Relaxed structures from a DFT study of these cases, among others:
- the reaction GaI* + F* + HI(g) → GaI2* + HF(g) at a top Ga atom (originally bonded to 3 F and 2 O) on fluorinated β-Ga2O3(010), with 11.6 F per nm²
- the reaction GaI2* + F* → Ga vacancy + GaFI2(g) at a top Ga atom (originally bonded to 3 F and 2 O) on fluorinated β-Ga2O3(010), with 11.6 F per nm²
- the reaction Ga* + 3 F* → Ga vacancy + GaF3(g) at a top Ga atom (originally bonded to 3 F and 2 O) on fluorinated β-Ga2O3(010), with 11.6 F per nm²
- the reaction Ga* + 3 F* + 2 HI(g) → Ga vacancy + GaFI2(g) + 2 HF(g) at a top Ga atom (originally bonded to 3 F and 2 O) on fluorinated β-Ga2O3(010), with 11.6 F per nm²
- the vacancy left by removing a top Ga atom (originally bonded to 3 F and 2 O) and 3 F on fluorinated β-Ga2O3(010), with 11.6 F per nm²
- gaseous GaFI2
- the reaction GaI* + F* + SiI4(g) → GaI2* + SiFI3(g) at a top Ga atom (originally bonded to 3 F and 2 O) on fluorinated β-Ga2O3(010), with 11.6 F per nm²
- the reaction Ga* + 3 F* + 2 SiI4(g) → Ga vacancy + GaFI2(g) + 2 SiFI3(g) at a top Ga atom (originally bonded to 3 F and 2 O) on fluorinated β-Ga2O3(010), with 11.6 F per nm²

They can include metastable forms and reference structures, such as a clean host or a free molecule. Learned potentials proposed many of the starting structures, and made any amorphous part.

A slab (30 F, 48 Ga, 2 I and 56 O atoms), relaxed in r2SCAN+rVV10 with the first 48 atoms held:
136
Lattice="11.595 0 0 -2.9132 11.8541 0 0 0 30" pbc="T T F"
F 0.421 1.846 6.002
F 6.207 1.847 6.006
F 2.45 10.017 6.001
F 8.243 10.016 6
F 1.438 5.93 6.186
F 7.235 5.929 6.186
F 4.337 5.929 6.371
F 10.134 5.93 6.371
Ga 0.072 5.023 7.224
Ga 5.868 5.022 7.224
Ga 2.802 6.839 7.224
Ga 8.6 6.838 7.224
F 1.545 0.019 7.572
F 7.342 0.02 7.572
Ga 1.18 1.976 7.566
Ga 6.975 1.976 7.567
O 1.456 3.825 7.609
F 4.438 3.794 7.647
O 7.253 3.825 7.608
F 10.237 3.793 7.646
O 1.418 8.035 7.608
O 7.216 8.034 7.609
F -1.565 8.067 7.646
F 4.232 8.066 7.645
Ga 1.692 9.885 7.566
Ga 7.489 9.884 7.566
F 1.327 11.842 7.574
F 7.126 11.844 7.573
O 0.003 5.939 8.832
O 2.871 5.923 8.832
O 5.801 5.938 8.832
O 8.669 5.922 8.832
O 2.711 2.022 8.922
O 8.508 2.022 8.923
Ga 2.882 4.02 8.894
Ga 8.68 4.019 8.893
Ga -0.009 7.841 8.893
Ga 5.79 7.84 8.894
O 0.161 9.838 8.921
O 5.959 9.839 8.92
Ga 4.268 1.071 9.055
Ga 10.066 1.071 9.054
O 0.104 1.823 9.086
O 5.9 1.823 9.087
O 2.77 10.037 9.085
O 8.567 10.038 9.085
Ga -1.396 10.79 9.053
Ga 4.402 10.79 9.053
Ga -0.034 4.843 10.314
Ga 5.756 4.846 10.324
Ga 2.909 7.011 10.321
Ga 8.716 7.023 10.31
O 4.153 3.957 10.39
O 9.953 3.966 10.372
O -1.281 7.911 10.366
O 4.519 7.882 10.375
Ga 1.354 1.857 10.55
O 1.539 3.846 10.468
O 7.325 3.834 10.472
O 1.348 8.027 10.466
O 7.129 8.002 10.461
O 10.061 0.045 10.571
O 4.271 0.092 10.615
Ga 7.128 1.849 10.568
Ga 1.532 10.026 10.562
Ga 7.326 9.992 10.553
O -1.394 11.8 10.588
O 4.404 11.795 10.603
O 0.069 5.9 11.827
O 8.602 5.992 11.837
Ga 2.977 4.076 11.915
Ga 8.775 4.086 11.882
O 5.836 5.831 11.886
O 2.826 5.991 11.864
Ga -0.096 7.813 11.88
Ga 5.699 7.758 11.888
O 2.78 2.076 11.997
O 8.6 2.069 11.958
O 0.095 9.802 11.971
O 5.883 9.773 11.978
Ga 10.163 1.056 12.107
O 0.156 1.958 12.054
O 8.512 9.869 12.061
O 2.69 9.96 12.081
Ga -1.489 10.771 12.129
Ga 4.356 1.085 12.19
O 5.988 1.935 12.157
Ga 4.32 10.786 12.171
O 10.023 4.166 13.355
Ga 5.829 4.8 13.414
Ga 0.051 4.925 13.371
Ga 2.824 7.047 13.372
Ga 8.624 6.993 13.373
O -1.34 7.74 13.352
O 4.465 7.765 13.353
Ga 1.381 1.894 13.528
Ga 7.368 1.862 13.538
O 1.582 3.945 13.482
O 7.432 3.904 13.497
O 4.184 4.053 13.454
O 7.055 7.915 13.484
O 1.25 7.958 13.494
Ga 7.223 9.92 13.526
Ga 1.458 9.994 13.583
O -1.478 11.83 13.643
O 7.238 11.822 13.584
O 4.385 11.826 13.706
O 4.341 0.073 13.752
O 8.795 2.124 14.747
F 2.985 9.688 14.707
F -0.102 2.169 14.799
F 2.812 5.978 14.844
F 8.751 9.632 14.802
O -0.004 9.77 14.788
O 2.685 2.116 14.852
Ga 2.965 3.991 14.91
Ga 8.948 3.982 14.864
F 5.892 5.913 14.877
F 8.585 5.94 14.868
F 0.094 5.955 14.889
Ga -0.245 7.914 14.858
Ga 5.548 7.862 14.872
O 5.885 9.695 14.866
Ga 10.109 0.901 15.193
Ga -1.477 10.851 15.239
Ga 4.541 10.855 15.335
Ga 4.015 0.971 15.362
I 5.892 2.484 16.113
F 8.622 11.834 16.052
F 8.886 0.023 16.268
F 4.791 7.733 16.437
F -1 7.836 16.432
F 9.459 4.105 16.524
F 3.03 4.168 16.64
F 3.424 11.278 16.616
I -0.024 11.616 17.345

A molecule (1 F, 1 Ga and 2 I atoms), relaxed in r2SCAN+rVV10:
4
pbc="F F F"
Ga 0.045 0.027 -0.103
F 0.718 0.43 -1.65
I -1.294 -2.012 0.014
I 0.531 1.555 1.739

A molecule (2 F, 2 Ga and 4 I atoms), relaxed in r2SCAN+rVV10:
8
pbc="F F F"
Ga 0.585 0.459 1.279
F -1.038 -0.297 0.581
I 1.791 -1.245 2.557
I 0.215 2.815 1.828
Ga -0.585 -0.458 -1.279
F 1.036 0.3 -0.581
I -0.212 -2.816 -1.823
I -1.792 1.242 -2.562
